Relaxed structures: ZrS2 on MoTeSe

In the stack, the two sheets are strained by up to about 3% to share a cell.

The stack (Mo13S24Se13Te13Zr12), relaxed in r2SCAN+rVV10:
75
Lattice="12.5447 0 0 -6.2724 10.8641 0 0 0 23.6911" pbc="T T F"
Te 7.237 0.279 7.022
Te 3.86 1.115 7.021
Te 0.482 1.95 7.021
Te 9.649 2.786 7.021
Te 6.272 3.621 7.022
Te 2.895 4.457 7.021
Te -0.482 5.293 7.021
Te 8.685 6.129 7.021
Te 5.308 6.964 7.021
Te 1.93 7.8 7.021
Te -1.448 8.636 7.021
Te -4.825 9.471 7.021
Te 4.342 10.307 7.021
Mo -0.001 0 8.849
Mo 7.238 7.521 8.85
Mo 9.166 0.836 8.851
Mo 5.79 1.672 8.852
Mo 2.411 2.508 8.851
Mo -0.967 3.344 8.851
Mo 8.202 4.179 8.852
Mo 4.825 5.013 8.851
Mo 1.447 5.849 8.851
Mo -1.929 6.687 8.851
Mo 3.86 8.355 8.85
Mo 0.484 9.193 8.851
Mo -2.894 10.03 8.85
Se 7.237 0.277 10.442
Se 3.858 1.118 10.437
Se 0.478 1.951 10.434
Se 9.648 2.785 10.44
Se 6.274 3.622 10.441
Se 2.893 4.457 10.442
Se -0.482 5.294 10.443
Se 8.689 6.131 10.438
Se 5.311 6.962 10.435
Se 1.93 7.797 10.442
Se -1.446 8.638 10.439
Se -4.825 9.473 10.428
Se 4.341 10.303 10.432
S 4.494 0.167 13.785
S 10.765 0.174 13.789
S 1.36 1.98 13.788
S 7.629 1.981 13.78
S -1.779 3.793 13.781
S 4.491 3.791 13.78
S 1.356 5.603 13.779
S 7.625 5.601 13.784
S -1.781 7.409 13.782
S 4.488 7.414 13.787
S -4.917 9.221 13.794
S 1.354 9.224 13.781
Zr 0.309 0.169 15.248
Zr 6.582 0.169 15.25
Zr 3.445 1.98 15.249
Zr 9.719 1.98 15.249
Zr 0.31 3.791 15.248
Zr 6.582 3.792 15.249
Zr -2.827 5.602 15.249
Zr 3.446 5.602 15.249
Zr 0.31 7.413 15.249
Zr 6.583 7.413 15.248
Zr -2.827 9.224 15.248
Zr 3.447 9.223 15.248
S 2.401 0.171 16.719
S 8.672 0.171 16.718
S -0.734 1.982 16.716
S 5.538 1.981 16.715
S 2.402 3.792 16.716
S 8.674 3.79 16.715
S -0.735 5.602 16.719
S 5.537 5.602 16.719
S -3.87 7.411 16.716
S 2.4 7.413 16.716
S -0.735 9.222 16.716
S 5.536 9.223 16.716
